Relaxed structures: F-43m AlP(111)A on P63mc PbI2(0001) [4H polytype]

4 cells of AlP(111)A on 3 of PbI2(0001), with [1-10] along [1-100]; the film is strained by +2.4% and +2.4% in the plane and −1.0% along its normal. The learned potential PET-MAD placed the film on the substrate, for up to three pairs of terminations. DFT then relaxed up to 6 Å on each side of the interface, with the rest of the substrate held and the rest of the film rigid, and the same atoms of each slab alone.

The interface (28 Al, 24 I, 28 P and 12 Pb atoms), relaxed in r2SCAN+rVV10:
92
Lattice="0 7.915 0 -6.8545 -3.9575 0 0 0 60.48" pbc="T T F"
I -4.572 2.634 6.584
I -0.002 2.634 6.584
I -2.287 6.591 6.584
Pb -2.286 1.314 8.47
Pb -4.57 5.271 8.47
Pb -0.001 5.271 8.47
I -4.574 -0.005 10.347
I -2.289 3.953 10.347
I -0.004 7.91 10.347
I -4.57 -2.638 13.675
I -2.285 1.319 13.675
I 0 5.277 13.675
Pb -2.285 -1.319 15.558
Pb -4.57 2.638 15.558
Pb 0 2.638 15.558
I -4.57 0 17.438
I 0 0 17.438
I -2.285 3.958 17.438
I -2.285 -1.319 20.736
I -4.57 2.638 20.736
I 0 2.638 20.736
Pb -4.57 -2.638 22.618
Pb -2.285 1.319 22.618
Pb 0 5.277 22.618
I -4.57 0 24.499
I 0 0 24.499
I -2.285 3.958 24.499
I -2.314 1.308 27.427
I -4.415 5.353 28.109
I -6.847 1.053 28.21
Pb -2.23 -0.91 29.709
Pb -4.238 2.429 29.66
Pb -0.375 2.232 29.777
P -2.454 1.323 31.51
I -5.533 -0.382 31.925
I -6.197 3.484 31.856
I -2.473 4.876 31.904
Al -2.484 1.338 33.883
Al -5.883 -0.652 34.443
Al -5.914 3.347 34.428
Al -2.508 5.283 34.436
P -3.57 -0.586 35.019
P -0.269 1.356 35.006
P -3.61 3.243 35.009
P -0.2 5.298 35.092
Al -3.594 -0.634 37.394
Al -0.214 1.349 37.387
Al -3.628 3.283 37.388
Al -0.195 5.293 37.453
P -4.764 -2.626 38.127
P -1.327 -0.635 38.171
P -4.761 1.319 38.17
P -1.351 3.312 38.166
Al -4.769 -2.631 40.531
Al -1.341 -0.652 40.531
Al -4.769 1.326 40.531
Al -1.341 3.305 40.531
P -5.91 -0.652 41.283
P -2.483 1.327 41.283
P -5.91 3.306 41.283
P -2.483 5.285 41.283
Al -5.911 -0.652 43.653
Al -2.484 1.326 43.653
Al -5.911 3.305 43.653
Al -2.484 5.284 43.653
P -3.626 -0.652 44.405
P -0.198 1.327 44.405
P -3.626 3.306 44.405
P -0.198 5.285 44.405
Al -3.626 -0.652 46.775
Al -0.199 1.326 46.775
Al -3.626 3.305 46.775
Al -0.199 5.284 46.775
P -4.768 -2.63 47.527
P -1.341 -0.652 47.527
P -4.768 1.327 47.527
P -1.341 3.306 47.527
Al -4.782 -2.642 49.905
Al -1.324 -0.644 49.905
Al -4.782 1.351 49.905
Al -1.343 3.311 49.894
P -5.913 3.312 50.627
P -5.885 -0.644 50.657
P -2.501 1.312 50.657
P -2.5 5.314 50.654
Al -6.412 -0.641 52.968
Al -2.24 1.764 52.968
Al -5.914 3.315 53.008
Al -2.237 4.866 52.966
P -0.184 1.302 53.919
P -3.666 3.316 53.914
P -0.184 5.328 53.916

The strained slab of F-43m AlP(111)A alone (28 Al and 28 P atoms), relaxed in r2SCAN+rVV10:
56
Lattice="0 7.915 0 -6.8545 -3.9575 0 0 0 34.56" pbc="T T F"
P -1.33 -0.641 6.669
Al -2.329 1.081 8.106
Al -6.193 3.312 8.106
Al -2.325 5.55 8.103
P -3.615 3.314 8.528
Al -5.904 -0.648 8.977
P -3.631 -0.644 9.123
P -0.186 1.341 9.13
P -0.182 5.28 9.123
Al -3.615 3.313 11.079
Al -3.633 -0.645 11.471
Al -0.18 1.347 11.475
Al -0.178 5.274 11.471
P -4.729 -2.676 12.117
P -4.728 1.385 12.116
P -1.389 3.311 12.117
P -1.331 -0.648 12.154
Al -4.758 -2.626 14.499
Al -1.33 -0.648 14.499
Al -4.758 1.331 14.499
Al -1.33 3.31 14.499
P -5.899 -0.647 15.251
P -2.472 1.332 15.251
P -5.899 3.311 15.251
P -2.472 5.29 15.251
Al -5.9 -0.648 17.621
Al -2.473 1.331 17.621
Al -5.9 3.31 17.621
Al -2.473 5.289 17.621
P -3.615 -0.647 18.373
P -0.187 1.332 18.373
P -3.615 3.311 18.373
P -0.187 5.29 18.373
Al -3.615 -0.648 20.743
Al -0.188 1.331 20.743
Al -3.615 3.31 20.743
Al -0.188 5.289 20.743
P -4.757 -2.626 21.495
P -1.33 -0.647 21.495
P -4.757 1.332 21.495
P -1.33 3.311 21.495
Al -4.771 -2.637 23.873
Al -1.313 -0.639 23.873
Al -4.771 1.356 23.873
Al -1.332 3.316 23.861
P -5.875 -0.639 24.625
P -2.49 1.316 24.624
P -5.903 3.317 24.595
P -2.489 5.319 24.622
Al -6.401 -0.636 26.936
Al -2.229 1.769 26.935
Al -2.226 4.871 26.933
Al -5.903 3.32 26.976
P -0.173 1.307 27.887
P -3.655 3.321 27.882
P -0.173 5.333 27.884

The interface (28 Al, 24 I, 28 P and 12 Pb atoms), relaxed in r2SCAN+rVV10:
92
Lattice="0 7.915 0 -6.8545 -3.9575 0 0 0 61.44" pbc="T T F"
I -4.572 2.634 6.537
I -0.002 2.634 6.537
I -2.287 6.591 6.537
Pb -2.286 1.314 8.422
Pb -4.57 5.271 8.422
Pb -0.001 5.271 8.422
I -4.574 -0.005 10.3
I -2.289 3.953 10.3
I -0.004 7.91 10.3
I -4.57 -2.638 13.628
I -2.285 1.319 13.628
I 0 5.277 13.628
Pb -2.285 -1.319 15.511
Pb -4.57 2.638 15.511
Pb 0 2.638 15.511
I -4.57 0 17.391
I 0 0 17.391
I -2.285 3.958 17.391
I -2.285 -1.319 20.689
I -4.57 2.638 20.689
I 0 2.638 20.689
Pb -4.57 -2.638 22.571
Pb -2.285 1.319 22.571
Pb 0 5.277 22.571
I -4.57 0 24.452
I 0 0 24.452
I -2.285 3.958 24.452
I -6.839 1.307 27.714
I -2.235 1.304 27.714
I -4.511 5.267 27.712
Pb -6.818 -1.349 29.589
Pb -4.537 2.641 29.581
Pb -2.221 6.578 29.605
I -2.237 3.923 31.408
I -4.534 0.001 31.508
I -6.796 3.949 31.482
Al -4.508 0.026 34.836
Al -4.517 4.266 34.918
Al -1.324 6.114 34.916
P -5.911 -1.815 34.956
P -2.214 0.329 34.952
P -5.734 2.143 35.017
P -2.228 3.986 35.01
Al -5.745 -1.805 37.339
Al -2.304 0.183 37.335
Al -5.732 2.147 37.445
Al -2.31 4.134 37.379
P -0.027 0.176 38.145
P -3.457 -1.796 38.158
P -3.444 2.15 38.151
P -0.026 4.122 38.151
Al -3.454 -1.81 40.525
Al -0.027 0.168 40.525
Al -3.454 2.147 40.525
Al -0.027 4.126 40.525
P -4.596 0.169 41.276
P -1.169 2.148 41.276
P -4.596 4.127 41.276
P -1.169 6.105 41.276
Al -4.596 0.168 43.647
Al -1.169 2.147 43.647
Al -4.596 4.126 43.647
Al -1.169 6.104 43.647
P -5.738 -1.81 44.398
P -2.311 0.169 44.398
P -5.738 2.148 44.398
P -2.311 4.127 44.398
Al -5.739 -1.811 46.768
Al -2.311 0.168 46.768
Al -5.739 2.147 46.768
Al -2.311 4.126 46.768
P -3.453 -1.81 47.52
P -0.026 0.169 47.52
P -3.453 2.148 47.52
P -0.026 4.127 47.52
Al -3.454 -1.81 49.89
Al -0.027 0.168 49.89
Al -3.454 2.147 49.89
Al -0.027 4.126 49.89
P -1.168 2.146 50.299
P -4.59 0.16 50.732
P -4.591 4.136 50.733
P -1.179 6.105 50.733
Al -1.169 2.143 52.512
Al -4.671 0.295 53.182
Al -4.667 4 53.186
Al -1.021 6.107 53.184
P -5.892 -1.811 53.788
P -2.235 0.301 53.788
P -2.233 3.997 53.785
P -5.736 2.147 54.111
Al -1.167 2.153 54.92

The strained slab of F-43m AlP(111)A alone (28 Al and 28 P atoms), relaxed in r2SCAN+rVV10:
56
Lattice="0 7.915 0 -6.8545 -3.9575 0 0 0 33.6" pbc="T T F"
P -5.899 -1.8 6.848
Al -4.504 0.043 6.8
P -2.213 0.338 6.845
P -2.22 3.991 6.847
Al -4.507 4.278 6.8
Al -1.323 6.122 6.8
P -5.731 2.159 6.902
Al -5.734 -1.799 9.227
Al -2.297 0.187 9.225
Al -2.297 4.132 9.227
Al -5.729 2.159 9.328
P -3.443 -1.799 10.037
P -0.02 0.186 10.03
P -3.437 2.158 10.03
P -0.02 4.13 10.031
Al -3.442 -1.801 12.403
Al -0.015 0.178 12.403
Al -3.442 2.157 12.403
Al -0.015 4.136 12.403
P -4.584 0.179 13.155
P -1.157 2.158 13.155
P -4.584 4.136 13.155
P -1.157 6.115 13.155
Al -4.585 0.178 15.525
Al -1.157 2.157 15.525
Al -4.585 4.136 15.525
Al -1.157 6.114 15.525
P -5.727 -1.8 16.277
P -2.3 0.179 16.277
P -5.727 2.158 16.277
P -2.3 4.137 16.277
Al -5.727 -1.801 18.647
Al -2.3 0.178 18.647
Al -5.727 2.157 18.647
Al -2.3 4.136 18.647
P -3.442 -1.8 19.399
P -0.015 0.179 19.399
P -3.442 2.158 19.399
P -0.015 4.136 19.399
Al -3.442 -1.801 21.769
Al -0.015 0.178 21.769
Al -3.442 2.157 21.769
Al -0.015 4.136 21.769
P -1.157 2.156 22.178
P -4.578 0.17 22.611
P -4.579 4.146 22.612
P -1.168 6.115 22.611
Al -1.158 2.153 24.391
Al -4.66 0.305 25.061
Al -4.656 4.01 25.064
Al -1.009 6.117 25.063
P -5.881 -1.801 25.666
P -2.223 0.311 25.667
P -2.221 4.007 25.664
P -5.724 2.157 25.99
Al -1.156 2.162 26.799
